Relaxed structures from a DFT study of these cases:
- an O vacancy with 2 N in place of 2 O beside it near the interface of amorphous SiO2 on amorphous InGaZnO4 (model 2)
- an O vacancy near the interface of amorphous SiO2 on amorphous InGaZnO4 (model 2)

They can include metastable forms and reference structures, such as a clean host or a free molecule. Learned potentials proposed many of the starting structures, and made any amorphous part.

A periodic cell (Ga20In20N2O147Si35Zn20), relaxed in r2SCAN:
244
Lattice="11 0 0 0 11 0 0 0 26.7144" pbc="T T T"
O 6.976 1.419 0.135
In 8.403 5.77 0.127
O 3.5 9.018 0.135
In 10.976 8.985 0.067
Zn 9.009 1.103 0.227
Zn 10.691 3.465 0.625
O 7.228 3.923 0.554
O 6.699 6.889 0.757
O 6.762 9.46 0.925
Zn 5.88 0.163 0.985
O 9.721 10.489 1.011
Ga 2.526 10.475 1.079
Zn 2.652 7.524 1.237
O 9.705 7.734 1.27
Zn 2.321 2.516 1.706
O 3.949 6.208 1.695
O 4.205 0.012 1.784
O 9.507 2.345 1.799
O 1.434 9.134 1.815
O 0.98 4.023 2.027
O 1.587 0.806 2.119
O 9.061 5.258 2.113
In 8.466 9.169 2.268
Zn 10.689 6.516 2.371
Zn 10.521 0.677 2.453
In 7.851 3.374 2.596
In 5.704 6.621 2.611
O 3.53 3.286 2.916
O 1.477 6.795 2.94
In 2.816 5.194 3.178
O 6.56 1.923 3.352
O 7.462 7.595 3.447
Ga 4.528 10.223 3.448
Ga 1.626 8.537 3.65
O 8.897 10.738 3.579
O 6.715 5.018 3.679
O 3.519 8.719 3.747
In 0.004 3.566 3.806
Ga 8.464 5.928 3.829
O 6.313 10.117 3.798
Zn 4.774 2.351 4.009
Zn 1.885 0.713 4.16
O 0.181 1.59 4.263
O 9.073 3.968 4.415
O 4.385 6.222 4.431
O 10.06 6.66 4.397
O 3.793 0.584 4.475
Ga 7.304 0.611 4.465
O 0.871 9.948 4.615
O 1.526 4.591 5.028
Zn 10.076 0.075 5.149
Zn 6.84 8.641 5.135
Ga 5.662 5.126 5.367
Ga 3.695 7.65 5.524
O 4.529 3.611 5.575
O 1.777 7.74 5.57
O 8.601 1.267 5.672
O 6.624 6.752 6.031
Ga 2.728 3.62 6.127
In 0.263 6.293 6.112
O 4.984 8.941 6.066
O 6.141 0.886 6.172
O 8.188 9.441 6.277
O 2.485 1.773 6.474
In 9.02 3.162 6.457
Ga 1.021 9.433 6.483
In 4.259 10.985 6.487
O 6.96 4.278 6.565
O 9.566 5.257 6.941
O 10.947 10.945 6.926
Ga 7.857 5.85 7.059
O 4.002 6.559 7.08
Zn 6.143 2.576 7.214
Zn 7.846 0.28 7.331
O 10.931 2.985 7.312
O 2.608 9.884 7.277
Ga 0.868 1.422 7.429
O 10.756 8.288 7.446
Zn 5.544 7.693 7.59
Ga 8.924 8.658 7.752
O 2.611 4.105 7.883
O 7.977 2.218 8.119
O 1.04 6.129 8.154
O 7.971 7.094 8.425
Zn 3.284 2.295 8.493
Ga 2.934 5.934 8.46
O 4.506 0.423 8.558
Zn 0.275 4.396 8.646
O 5.101 2.918 8.783
O 8.282 9.977 8.907
O 1.659 1.424 9.126
Ga 0.584 7.839 9.229
In 3.49 9.672 9.209
O 5.303 8.505 9.273
O 2.469 7.818 9.48
Ga 8.415 2.893 9.831
Ga 5.428 4.4 9.887
O 9.809 4.412 10.018
N 3.928 5.545 10.049
Ga 8.59 5.96 9.992
O 9.893 1.646 10.083
O 10.121 7.192 10.109
O 0.36 9.601 10.143
Zn 9.707 10.704 10.116
N 7.253 4.533 10.258
In 5.203 1.288 10.422
Ga 0.621 2.092 10.495
In 6.961 8.921 10.473
O 1.304 3.832 10.749
O 7.287 1.881 11.018
O 3.478 10.854 11.013
Ga 3.856 7.127 11.173
O 4.721 3.242 11.341
O 7.896 7.153 11.289
O 6 10.563 11.419
Ga 3.045 4.245 11.472
O 8.683 9.803 11.626
In 1.576 10.243 11.704
Zn 10.807 4.788 11.76
O 0.844 1.188 12.073
O 5.415 7.87 12.068
In 9.768 8.048 12.143
O 2.838 8.462 12.119
Zn 6.809 3.453 12.214
O 3.083 5.917 12.466
In 7.546 0.414 12.569
O 10.964 6.433 12.649
In 4.423 9.792 12.78
In 6.856 6.559 12.987
O 2.642 3.518 13.209
Zn 1.607 7.214 13.151
O 0.443 9.112 13.33
O 7.939 4.753 13.412
O 6.304 2.071 13.543
O 10.328 3.658 13.51
O 9.055 0.818 13.829
In 0.986 2.322 13.767
O 2.532 10.607 13.768
O 8.43 7.61 13.919
O 5.724 10.672 14.164
In 3.395 5.077 14.341
Si 9.11 4.217 14.462
O 5.35 6.159 14.471
Si 1.241 9.973 14.49
Si 5.699 1.193 14.758
O 0.251 0.173 14.986
Si 9.608 0.112 15.134
O 2.176 6.605 15.121
O 4.204 1.654 15.215
O 8.361 3.137 15.399
Si 8.292 8.216 15.41
O 9.004 9.643 15.377
O 1.702 2.705 15.609
O 9.716 5.229 15.619
O 4.119 8.261 15.6
Si 5.374 7.239 15.714
O 6.686 8.152 15.72
O 1.585 9.073 15.785
O 6.649 1.298 16.086
Si 3.185 2.499 16.115
Si 2.599 7.857 16.069
O 3.915 4.058 16.202
O 9.276 0.932 16.482
Si 8.061 1.989 16.482
O 8.95 7.43 16.646
O 5.165 6.289 17.015
Si 9.386 5.935 17.05
Si 4.689 4.816 17.471
O 3.107 1.953 17.614
O 2.639 7.585 17.647
O 5.925 3.928 17.922
O 8.195 5.194 17.867
O 8.068 2.558 17.995
O 10.587 6.107 18.131
O 0.731 0.796 18.397
Si 7.432 3.932 18.525
O 3.637 4.892 18.668
Si 1.999 1.786 18.767
Si 2.591 7.945 19.221
O 9.874 9.776 19.242
O 1.391 3.202 19.252
O 3.004 9.477 19.503
Si 10.846 0.062 19.555
Si 10.862 6.54 19.679
O 1.119 7.548 19.731
O 2.894 1.108 19.939
O 7.414 3.959 20.139
O 3.622 7.061 20.083
Si 3.788 5.468 20.184
O 9.901 1.135 20.341
O 9.681 7.416 20.39
O 0.137 5.162 20.509
Si 2.558 10.648 20.537
Si 9.287 8.979 20.577
O 0.959 10.549 20.632
Si 1.254 3.991 20.661
O 5.25 5.243 20.755
O 7.694 9.032 20.944
O 2.655 4.72 21.05
Si 6.498 4.462 21.384
Si 9.377 0.577 21.779
O 0.965 2.858 21.781
O 9.813 9.966 21.816
O 7.755 0.521 21.876
O 3.19 10.563 21.992
O 5.89 3.224 22.233
Si 7.229 9.993 22.2
O 7.307 5.483 22.306
O 5.635 9.857 22.291
O 10.018 1.5 22.934
Si 4.411 10.608 23.023
Si 0.443 2.245 23.174
O 4.933 1.081 23.424
O 9.591 4.96 23.427
O 8.818 7.391 23.391
Si 5.334 2.625 23.611
Si 8.247 5.874 23.556
O 7.826 9.717 23.691
O 1.363 1.191 24.016
O 3.962 3.342 24.168
O 0.454 3.452 24.235
O 0.917 5.978 24.288
Si 8.852 8.666 24.39
O 3.887 9.886 24.36
Si 10.757 4.864 24.516
O 6.481 2.845 24.748
O 3.196 7.324 24.792
O 10.289 9.177 24.848
O 7.553 5.645 24.967
Si 2.044 6.345 25.39
Si 3.985 8.631 25.362
O 5.563 8.288 25.459
Si 1.19 1.235 25.644
Si 3.459 3.491 25.699
O 8.137 8.207 25.801
O 2.751 4.93 25.902
O 10.222 4.873 26.068
O 10.77 1.79 26.199
O 2.369 2.333 26.234
O 1.519 10.772 26.243
Si 6.368 2.892 26.37
O 1.294 7.116 26.597
Si 6.715 8.233 26.559
O 4.755 3.14 26.653

A periodic cell (Ga20In20N2O147Si35Zn20), relaxed in r2SCAN:
244
Lattice="11 0 0 0 11 0 0 0 26.7144" pbc="T T T"
O 7.029 1.458 0.134
In 8.414 5.833 0.14
In 0.014 8.987 0.074
Zn 9.038 1.088 0.218
O 3.496 9.01 0.157
O 7.235 3.972 0.541
Zn 10.698 3.48 0.612
O 6.719 6.98 0.784
O 6.814 9.56 0.952
O 9.762 10.479 1.006
Ga 2.563 10.482 1.105
Zn 6.043 0.342 1.32
Zn 2.663 7.516 1.257
O 9.723 7.711 1.26
Zn 2.347 2.506 1.701
O 3.953 6.191 1.709
O 9.534 2.345 1.79
O 1.453 9.133 1.834
O 4.246 10.987 1.809
O 1.008 4.018 2.009
O 1.625 0.805 2.149
O 9.075 5.26 2.11
In 8.485 9.122 2.267
Zn 10.563 0.655 2.436
Zn 10.697 6.483 2.372
In 7.86 3.35 2.549
In 5.716 6.592 2.604
O 3.565 3.273 2.904
O 1.48 6.774 2.945
O 6.549 1.776 3.158
In 2.828 5.172 3.194
Ga 4.518 10.153 3.449
O 7.466 7.53 3.505
O 8.904 10.692 3.548
O 6.719 4.957 3.617
Ga 1.622 8.515 3.662
In 0.029 3.536 3.772
O 3.516 8.656 3.773
O 6.311 10.036 3.767
Ga 8.48 5.868 3.86
Zn 4.783 2.272 3.97
Zn 1.888 0.748 4.249
O 0.14 1.561 4.233
Ga 7.311 0.532 4.401
O 9.103 3.965 4.378
O 10.063 6.638 4.419
O 3.812 0.526 4.473
O 4.417 6.174 4.455
O 0.881 9.933 4.627
O 1.53 4.554 5.033
Zn 10.069 0.035 5.137
Zn 6.83 8.553 5.149
Ga 5.719 5.041 5.315
O 4.541 3.539 5.547
Ga 3.692 7.595 5.536
O 8.589 1.245 5.591
O 1.767 7.705 5.584
O 6.133 0.845 6.045
Ga 2.744 3.542 6.112
In 0.225 6.261 6.119
O 5.012 8.872 6.077
O 6.624 6.574 6.192
O 8.203 9.472 6.169
O 2.367 1.72 6.3
O 7.023 4.079 6.339
In 9 3.119 6.383
Ga 1.034 9.42 6.478
In 4.267 10.963 6.48
O 10.945 10.924 6.93
Zn 6.095 2.518 7.076
O 9.513 5.215 7.077
O 3.935 6.569 7.133
Zn 7.793 0.269 7.258
O 2.623 9.857 7.285
Ga 0.876 1.42 7.406
O 10.861 2.947 7.353
Ga 7.69 5.585 7.408
O 10.779 8.274 7.438
Zn 5.574 7.599 7.576
Ga 8.948 8.7 7.627
O 2.648 4.116 7.839
O 7.944 2.115 8.07
O 0.972 6.078 8.184
O 8.057 7.276 8.418
O 4.8 0.141 8.501
Ga 2.869 5.917 8.481
Zn 10.921 4.471 8.569
O 5.145 2.882 8.698
O 8.301 10.014 8.824
Zn 3.134 2.649 8.967
O 1.608 1.439 9.114
In 3.585 9.524 9.131
N 7.3 4.795 9.199
Ga 0.577 7.814 9.209
O 5.31 8.267 9.334
Ga 5.487 4.556 9.426
O 2.473 7.705 9.507
Ga 8.38 2.925 9.688
Ga 8.63 6.068 9.896
Zn 9.743 10.694 9.992
O 9.813 1.638 10.103
N 3.973 5.439 10.071
O 0.364 9.572 10.066
O 9.644 4.396 10.168
O 10.214 7.107 10.211
In 5.168 1.227 10.267
In 7.035 8.894 10.306
Ga 0.549 2.109 10.478
O 1.171 3.854 10.834
O 3.763 2.611 10.857
O 3.514 10.653 10.924
O 7.244 2.275 11.092
Ga 3.847 7.083 11.157
O 7.862 7.062 11.286
O 6.078 10.605 11.273
Ga 2.961 4.16 11.457
O 8.689 9.755 11.544
In 1.587 10.228 11.61
Zn 10.756 4.824 11.812
O 0.811 1.156 12.03
O 5.381 7.882 12.088
O 2.796 8.399 12.135
In 9.767 8.031 12.166
In 7.557 0.385 12.439
O 3.038 5.864 12.425
Zn 7.256 3.3 12.719
In 4.408 9.761 12.713
O 10.888 6.407 12.81
In 6.832 6.669 13.03
Zn 1.58 7.181 13.127
O 2.762 3.483 13.26
O 0.406 9.133 13.252
O 8.068 4.854 13.442
O 6.167 2.007 13.515
O 10.383 3.627 13.595
In 1.088 2.274 13.715
O 2.508 10.63 13.691
O 8.951 0.85 13.788
O 8.405 7.689 13.938
O 5.715 10.604 14.116
In 3.397 5.101 14.339
Si 1.215 9.983 14.403
Si 9.222 4.268 14.539
O 5.362 6.173 14.489
Si 5.674 1.099 14.764
O 0.212 0.182 14.885
Si 9.58 0.16 15.079
O 2.18 6.611 15.121
O 4.207 1.549 15.294
O 8.288 3.217 15.359
Si 8.279 8.268 15.443
O 8.953 9.715 15.407
O 1.71 2.632 15.597
O 4.111 8.277 15.609
O 9.8 5.236 15.715
Si 5.358 7.252 15.742
O 1.567 9.09 15.701
O 6.68 8.152 15.774
O 6.694 1.263 16.035
Si 2.578 7.886 16.049
Si 3.189 2.468 16.126
O 3.926 4.03 16.183
O 9.328 1.045 16.401
Si 8.062 2.034 16.444
O 8.982 7.465 16.642
O 5.12 6.286 17.021
Si 9.408 5.986 17.112
Si 4.674 4.797 17.463
O 3.102 1.996 17.648
O 2.577 7.648 17.633
O 5.937 3.941 17.901
O 8.193 5.24 17.884
O 8.075 2.597 17.957
O 10.59 6.166 18.197
O 0.731 0.827 18.42
Si 7.436 3.959 18.523
O 3.633 4.867 18.668
Si 1.994 1.82 18.799
Si 2.598 7.978 19.216
O 1.383 3.235 19.283
O 9.876 9.806 19.269
O 3.018 9.507 19.505
Si 10.853 0.09 19.583
Si 10.881 6.58 19.749
O 1.15 7.572 19.786
O 2.893 1.138 19.964
O 3.662 7.077 20.015
O 7.419 3.966 20.133
Si 3.804 5.485 20.169
O 9.913 1.17 20.363
O 9.704 7.459 20.45
O 0.144 5.193 20.558
Si 9.297 9.021 20.617
O 0.971 10.563 20.645
Si 2.57 10.669 20.551
Si 1.266 4.023 20.695
O 5.269 5.262 20.736
O 7.705 9.072 20.974
O 2.668 4.767 21.055
Si 6.508 4.477 21.387
Si 9.382 0.62 21.805
O 0.993 2.888 21.811
O 9.829 10.013 21.842
O 7.76 0.56 21.892
O 3.21 10.571 21.998
O 5.888 3.241 22.225
Si 7.24 10.032 22.234
O 7.324 5.49 22.308
O 5.65 9.871 22.332
O 10.027 1.544 22.954
Si 4.417 10.624 23.049
Si 0.458 2.275 23.203
O 4.938 1.101 23.427
O 9.614 5.014 23.433
O 8.793 7.433 23.393
Si 5.345 2.643 23.613
Si 8.255 5.905 23.566
O 7.861 9.774 23.716
O 1.379 1.212 24.027
O 3.977 3.363 24.17
O 0.46 3.482 24.257
O 0.951 5.999 24.29
Si 8.866 8.697 24.409
O 3.868 9.907 24.376
Si 10.775 4.903 24.529
O 6.505 2.866 24.735
O 3.24 7.335 24.808
O 10.32 9.169 24.852
O 7.566 5.676 24.977
Si 2.078 6.36 25.396
Si 3.999 8.659 25.387
O 5.588 8.368 25.482
Si 1.219 1.243 25.659
Si 3.485 3.505 25.707
O 8.149 8.257 25.82
O 2.776 4.942 25.909
O 10.233 4.911 26.076
O 10.796 1.797 26.201
O 2.395 2.345 26.239
O 1.553 10.785 26.262
Si 6.403 2.912 26.359
O 4.787 3.151 26.647
O 1.316 7.124 26.6
Si 6.732 8.335 26.593

A periodic cell (Ga20In20N2O147Si35Zn20, charge +1, net moment 1 μB), relaxed in r2SCAN:
244
Lattice="11 0 0 0 11 0 0 0 26.7144" pbc="T T T"
O 6.96 1.413 0.121
In 8.381 5.751 0.11
O 3.488 9.007 0.13
In 10.951 8.978 0.054
Zn 8.987 1.097 0.206
O 7.211 3.914 0.538
Zn 10.688 3.453 0.602
O 6.702 6.886 0.773
O 6.74 9.449 0.923
Zn 5.86 0.153 0.96
O 9.692 10.482 0.991
Ga 2.509 10.463 1.055
Zn 2.629 7.514 1.222
O 9.691 7.74 1.285
Zn 2.323 2.52 1.678
O 3.928 6.21 1.702
O 4.18 0.018 1.765
O 9.504 2.35 1.798
O 1.425 9.127 1.811
O 0.977 4.032 2
O 1.558 0.81 2.08
O 9.035 5.27 2.116
In 8.441 9.155 2.266
Zn 10.497 0.668 2.419
Zn 10.67 6.497 2.353
In 7.841 3.379 2.574
In 5.691 6.611 2.607
O 3.483 3.273 2.954
O 1.449 6.786 2.951
In 2.803 5.196 3.18
O 6.539 1.928 3.312
Ga 4.503 10.236 3.424
O 7.42 7.583 3.512
Ga 1.593 8.533 3.639
O 8.882 10.734 3.552
O 6.707 5.013 3.672
In 0.007 3.556 3.767
O 3.49 8.737 3.774
O 6.279 10.107 3.789
Ga 8.447 5.912 3.858
Zn 4.77 2.359 4.019
Zn 1.862 0.698 4.079
O 0.184 1.597 4.27
Ga 7.287 0.603 4.406
O 9.097 3.996 4.403
O 4.401 6.228 4.438
O 10.019 6.694 4.41
O 3.746 0.59 4.463
O 0.838 9.957 4.589
O 1.486 4.604 5.042
Zn 10.067 0.092 5.124
Zn 6.794 8.598 5.154
Ga 5.696 5.114 5.365
Ga 3.678 7.664 5.492
O 8.576 1.256 5.623
O 4.51 3.628 5.59
O 1.739 7.762 5.577
O 6.095 0.915 6.082
Ga 2.719 3.675 6.122
In 0.165 6.323 6.097
O 4.999 8.913 6.098
O 8.128 9.488 6.236
O 6.588 6.6 6.285
In 8.954 3.144 6.391
O 6.969 4.098 6.425
Ga 1.019 9.454 6.448
In 4.26 10.979 6.446
O 2.525 1.844 6.59
O 10.948 10.963 6.915
O 9.459 5.235 7.105
O 3.911 6.635 7.066
Zn 6.062 2.551 7.17
Zn 7.769 0.27 7.266
O 10.845 2.947 7.338
O 2.589 9.96 7.271
Ga 0.867 1.432 7.426
O 10.722 8.334 7.423
Ga 7.635 5.58 7.502
Zn 5.502 7.659 7.638
Ga 8.882 8.694 7.676
O 2.653 4.222 7.877
O 7.903 2.106 8.113
O 0.918 6.128 8.124
Ga 2.811 6.047 8.397
O 4.83 0.115 8.48
Zn 10.922 4.507 8.485
O 7.991 7.276 8.507
Zn 3.159 2.485 8.558
O 5.038 2.822 8.886
O 8.29 10.019 8.889
O 1.643 1.47 9.157
Ga 0.548 7.914 9.169
In 3.496 9.629 9.157
N 7.364 4.723 9.316
O 2.405 7.811 9.341
O 5.232 8.311 9.46
Ga 8.43 2.933 9.712
Ga 5.561 4.445 9.761
N 4.204 5.794 9.801
Ga 8.698 6.054 9.944
Zn 9.772 10.703 10.009
O 9.871 1.672 10.129
O 0.45 9.682 10.069
In 5.382 1.139 10.206
O 9.805 4.409 10.173
O 10.203 7.217 10.179
In 7.085 8.847 10.405
Ga 0.603 2.17 10.508
O 1.44 3.84 10.88
O 3.593 10.913 10.935
O 7.256 2.161 11.036
Ga 4.115 7.219 11.103
O 7.94 7.03 11.343
O 4.924 3.697 11.432
O 6.166 10.573 11.371
O 8.775 9.761 11.582
In 1.655 10.332 11.636
Ga 3.089 4.125 11.711
Zn 10.869 4.805 11.818
O 2.963 8.489 11.955
O 0.902 1.257 12.076
O 5.548 7.927 12.155
In 9.843 8.03 12.205
O 3.257 5.901 12.333
In 7.723 0.486 12.416
Zn 6.6 3.365 12.543
O 0.084 6.436 12.696
In 4.509 9.833 12.723
Zn 1.75 7.259 12.995
In 6.912 6.615 13.092
O 0.54 9.122 13.248
O 2.737 3.511 13.404
O 7.86 4.694 13.389
O 6.268 1.792 13.537
O 10.303 3.651 13.531
O 2.587 10.621 13.67
O 9.126 0.824 13.787
In 0.963 2.311 13.827
O 8.529 7.592 13.97
O 5.626 10.475 14.309
In 3.488 5.18 14.371
Si 1.311 9.988 14.423
Si 9.055 4.172 14.464
O 5.404 6.189 14.534
Si 5.682 0.997 14.835
O 0.303 0.176 14.917
O 2.254 6.705 15.015
Si 9.663 0.121 15.105
O 4.239 1.615 15.277
O 8.25 3.083 15.338
O 9.062 9.657 15.373
Si 8.381 8.215 15.461
O 9.627 5.185 15.625
O 1.692 2.615 15.661
O 4.197 8.279 15.7
O 1.668 9.134 15.738
Si 5.436 7.249 15.81
O 6.781 8.109 15.786
O 6.694 1.157 16.108
Si 3.196 2.481 16.136
Si 2.648 7.9 16.058
O 3.907 4.059 16.194
O 9.346 0.975 16.43
Si 8.061 1.948 16.473
O 9.071 7.435 16.676
Si 9.371 5.901 17.077
O 5.191 6.257 17.066
Si 4.681 4.78 17.491
O 3.13 1.978 17.65
O 2.584 7.558 17.617
O 5.907 3.861 17.909
O 8.127 5.206 17.852
O 8.087 2.561 17.963
O 10.569 5.995 18.161
O 0.738 0.788 18.397
Si 7.412 3.912 18.517
O 3.619 4.861 18.672
Si 2.002 1.779 18.785
Si 2.563 7.922 19.2
O 9.869 9.764 19.228
O 1.387 3.191 19.269
Si 10.844 0.048 19.55
O 2.975 9.455 19.47
Si 10.845 6.497 19.696
O 1.097 7.512 19.71
O 2.891 1.083 19.949
O 3.607 7.045 20.05
O 7.401 3.932 20.126
Si 3.777 5.455 20.183
O 9.897 1.121 20.332
O 9.662 7.395 20.37
Si 2.547 10.616 20.529
O 0.129 5.142 20.553
Si 9.277 8.963 20.562
O 0.949 10.524 20.626
Si 1.253 3.974 20.682
O 5.25 5.239 20.727
O 7.684 9.018 20.926
O 2.653 4.711 21.061
Si 6.485 4.447 21.373
Si 9.368 0.56 21.77
O 0.972 2.833 21.79
O 9.803 9.948 21.802
O 7.746 0.505 21.862
O 3.178 10.506 21.983
O 5.862 3.216 22.218
Si 7.219 9.977 22.186
O 7.297 5.466 22.29
O 5.627 9.84 22.278
O 10.008 1.482 22.927
Si 4.401 10.585 23.011
Si 0.429 2.227 23.177
O 4.904 1.068 23.396
O 9.568 4.939 23.423
O 8.802 7.373 23.384
Si 8.227 5.858 23.547
Si 5.307 2.609 23.593
O 7.813 9.701 23.679
O 1.351 1.174 24.016
O 3.937 3.326 24.157
O 0.433 3.435 24.236
O 0.896 5.965 24.28
Si 8.836 8.65 24.38
O 3.889 9.874 24.36
Si 10.737 4.85 24.507
O 6.455 2.83 24.733
O 3.173 7.315 24.789
O 10.273 9.161 24.836
O 7.525 5.633 24.956
Si 2.021 6.334 25.383
Si 3.971 8.615 25.356
O 5.546 8.256 25.463
Si 1.173 1.219 25.639
Si 3.439 3.482 25.687
O 8.124 8.194 25.797
O 2.729 4.919 25.897
O 10.203 4.865 26.062
O 10.754 1.776 26.196
O 2.353 2.319 26.232
O 1.496 10.752 26.23
Si 6.348 2.883 26.353
O 4.736 3.134 26.646
O 1.269 7.103 26.594
Si 6.703 8.22 26.557

A periodic cell (Ga20In20N2O147Si35Zn20, charge +1, net moment 1 μB), relaxed in r2SCAN:
244
Lattice="11 0 0 0 11 0 0 0 26.7144" pbc="T T T"
O 6.993 1.402 0.141
In 8.393 5.744 0.108
In 10.988 8.971 0.081
Zn 9.032 1.1 0.239
O 3.526 8.989 0.163
O 7.257 3.895 0.541
Zn 10.723 3.47 0.61
O 6.69 6.854 0.752
O 6.78 9.43 0.917
Zn 5.891 0.127 0.951
O 9.736 10.484 1.012
Ga 2.545 10.454 1.101
Zn 2.663 7.49 1.236
O 9.72 7.746 1.31
Zn 2.358 2.481 1.698
O 3.946 6.166 1.708
O 9.557 2.353 1.817
O 1.45 9.108 1.823
O 4.233 10.991 1.787
O 1.026 4.002 2.015
O 9.076 5.256 2.112
O 1.625 0.782 2.16
In 8.467 9.164 2.275
Zn 10.566 0.65 2.447
Zn 10.689 6.5 2.376
In 7.884 3.359 2.585
In 5.709 6.586 2.6
O 1.475 6.756 2.946
O 3.521 3.241 2.969
In 2.811 5.155 3.18
O 6.609 1.912 3.377
Ga 4.563 10.167 3.433
O 7.459 7.554 3.46
O 6.741 4.982 3.638
Ga 1.648 8.502 3.639
O 8.919 10.749 3.558
O 3.55 8.658 3.731
In 0.028 3.503 3.761
Ga 8.486 5.904 3.845
O 6.352 10.086 3.774
Zn 4.808 2.291 3.977
Zn 1.913 0.732 4.238
O 0.159 1.543 4.27
Ga 7.352 0.572 4.449
O 9.139 3.989 4.425
O 4.419 6.145 4.448
O 3.852 0.527 4.474
O 10.055 6.661 4.45
O 0.919 9.913 4.62
Zn 10.074 0.008 5.149
O 1.529 4.531 5.069
Zn 6.866 8.587 5.113
Ga 5.731 5.034 5.312
Ga 3.708 7.583 5.5
O 4.584 3.512 5.603
O 1.797 7.663 5.557
O 8.626 1.271 5.691
O 5.02 8.878 6.019
Ga 2.761 3.513 6.109
In 0.259 6.211 6.112
O 6.657 6.645 6.116
O 8.3 9.466 6.083
O 6.179 0.801 6.202
O 2.368 1.688 6.3
In 9.043 3.174 6.442
O 7.045 4.13 6.394
Ga 1.079 9.37 6.452
In 4.269 10.944 6.473
O 10.958 10.856 6.931
Zn 6.117 2.547 7.094
O 9.548 5.244 7.145
O 3.978 6.515 7.103
Zn 7.869 0.333 7.305
Ga 7.754 5.728 7.291
O 2.672 9.756 7.257
Ga 0.864 1.375 7.388
O 10.888 2.928 7.435
O 10.864 8.212 7.441
Zn 5.563 7.621 7.504
Ga 9.067 8.755 7.542
O 2.78 3.991 7.875
O 8.02 2.227 8.201
O 1.057 6.004 8.187
O 8.177 7.368 8.426
O 4.404 0.433 8.537
Ga 2.933 5.831 8.451
Zn 0.097 4.37 8.72
O 8.424 10.068 8.745
Zn 3.273 2.323 8.782
O 5.356 2.856 8.836
O 1.607 1.287 9.082
N 7.107 5.201 9.075
Ga 0.669 7.724 9.205
O 5.378 8.43 9.178
In 3.567 9.557 9.152
Ga 5.409 4.556 9.415
O 2.565 7.672 9.554
Ga 8.733 6.06 9.845
Ga 8.574 2.628 9.891
O 0.497 9.472 10.038
Zn 9.893 10.541 9.955
N 3.943 5.412 10.091
O 9.948 1.457 10.24
O 9.486 4.302 10.177
O 10.343 6.959 10.237
In 7.147 8.842 10.151
In 5.16 1.196 10.396
Ga 0.712 1.981 10.506
O 1.092 3.827 10.691
O 3.637 2.514 10.765
O 3.591 10.543 11.041
O 6.259 10.579 11.035
Ga 3.772 7.045 11.197
O 7.885 7.015 11.216
O 7.338 2.211 11.297
Ga 2.909 4.085 11.393
O 8.797 9.626 11.459
In 1.617 10.105 11.672
Zn 10.708 4.711 11.838
O 0.926 1.067 12.068
O 5.357 7.875 12.062
In 9.811 7.92 12.19
In 7.68 0.22 12.338
O 2.745 8.289 12.253
O 3.066 5.749 12.431
In 4.378 9.674 12.836
Zn 7.216 3.255 12.923
O 10.893 6.294 12.858
In 6.843 6.625 12.957
O 2.638 3.399 13.179
Zn 1.612 6.968 13.235
O 0.338 9.115 13.232
O 8.156 4.881 13.387
O 10.405 3.571 13.573
O 5.743 0.087 13.712
O 8.942 0.816 13.756
In 1.053 2.178 13.778
O 5.653 2.78 13.813
O 2.503 10.501 13.78
O 8.385 7.679 13.885
In 3.552 4.876 14.277
O 5.399 6.111 14.42
Si 1.167 9.869 14.43
Si 9.268 4.282 14.502
Si 5.527 1.42 14.678
O 0.187 0.093 14.924
Si 9.545 0.119 15.069
O 2.293 6.418 15.131
O 8.301 3.212 15.262
O 4.06 1.417 15.37
Si 8.245 8.23 15.402
O 8.893 9.686 15.381
O 4.09 8.232 15.495
O 1.639 2.611 15.649
O 9.833 5.204 15.716
Si 5.337 7.196 15.664
O 6.635 8.141 15.686
O 1.478 8.872 15.658
O 6.633 1.362 15.888
Si 2.589 7.753 16.014
Si 3.103 2.409 16.2
O 3.892 3.943 16.206
O 9.255 1.027 16.358
Si 8.017 2.054 16.368
O 8.933 7.419 16.595
O 5.081 6.239 16.94
Si 9.389 5.957 17.099
Si 4.631 4.77 17.455
O 2.649 7.615 17.608
O 3.046 1.96 17.721
O 8.032 2.595 17.884
O 5.897 3.934 17.913
O 8.161 5.217 17.851
O 10.552 6.157 18.194
O 0.676 0.804 18.458
Si 7.405 3.941 18.501
O 3.593 4.878 18.656
Si 1.932 1.792 18.865
Si 2.605 7.959 19.192
O 1.335 3.22 19.312
O 9.812 9.789 19.291
O 3.004 9.493 19.488
Si 10.808 0.051 19.615
Si 10.869 6.575 19.741
O 1.139 7.564 19.72
O 2.819 1.111 20.037
O 3.644 7.063 20.031
O 7.408 3.923 20.11
Si 3.787 5.469 20.169
O 9.892 1.137 20.415
O 9.699 7.442 20.464
O 0.14 5.202 20.567
Si 9.265 8.992 20.645
O 0.931 10.479 20.648
Si 2.528 10.614 20.57
Si 1.244 4.021 20.718
O 5.26 5.228 20.708
O 7.676 9.033 21.005
O 2.661 4.743 21.061
Si 6.5 4.446 21.363
O 0.96 2.891 21.837
Si 9.363 0.584 21.855
O 9.8 9.974 21.878
O 7.741 0.521 21.954
O 3.165 10.48 22.018
O 5.882 3.227 22.226
O 7.333 5.463 22.267
O 5.623 9.845 22.344
Si 7.214 9.989 22.266
O 10.018 1.512 22.997
Si 4.385 10.596 23.048
Si 0.447 2.254 23.223
O 4.88 1.09 23.39
O 9.607 4.947 23.425
O 8.814 7.372 23.39
Si 8.252 5.849 23.54
Si 5.322 2.619 23.601
O 7.819 9.694 23.75
O 1.379 1.191 24.037
O 3.968 3.354 24.175
O 0.467 3.453 24.291
O 0.928 5.98 24.284
Si 8.859 8.631 24.41
O 3.885 9.906 24.411
Si 10.766 4.872 24.524
O 6.478 2.801 24.739
O 3.205 7.326 24.797
O 7.544 5.601 24.942
O 10.295 9.146 24.864
Si 2.053 6.343 25.389
Si 3.996 8.625 25.38
O 5.577 8.279 25.453
Si 1.216 1.223 25.666
Si 3.474 3.495 25.708
O 8.156 8.135 25.817
O 2.757 4.929 25.911
O 10.228 4.891 26.077
O 10.797 1.779 26.223
O 2.396 2.324 26.253
O 1.543 10.762 26.266
Si 6.382 2.87 26.361
O 1.3 7.108 26.6
Si 6.724 8.2 26.557
O 4.775 3.143 26.659
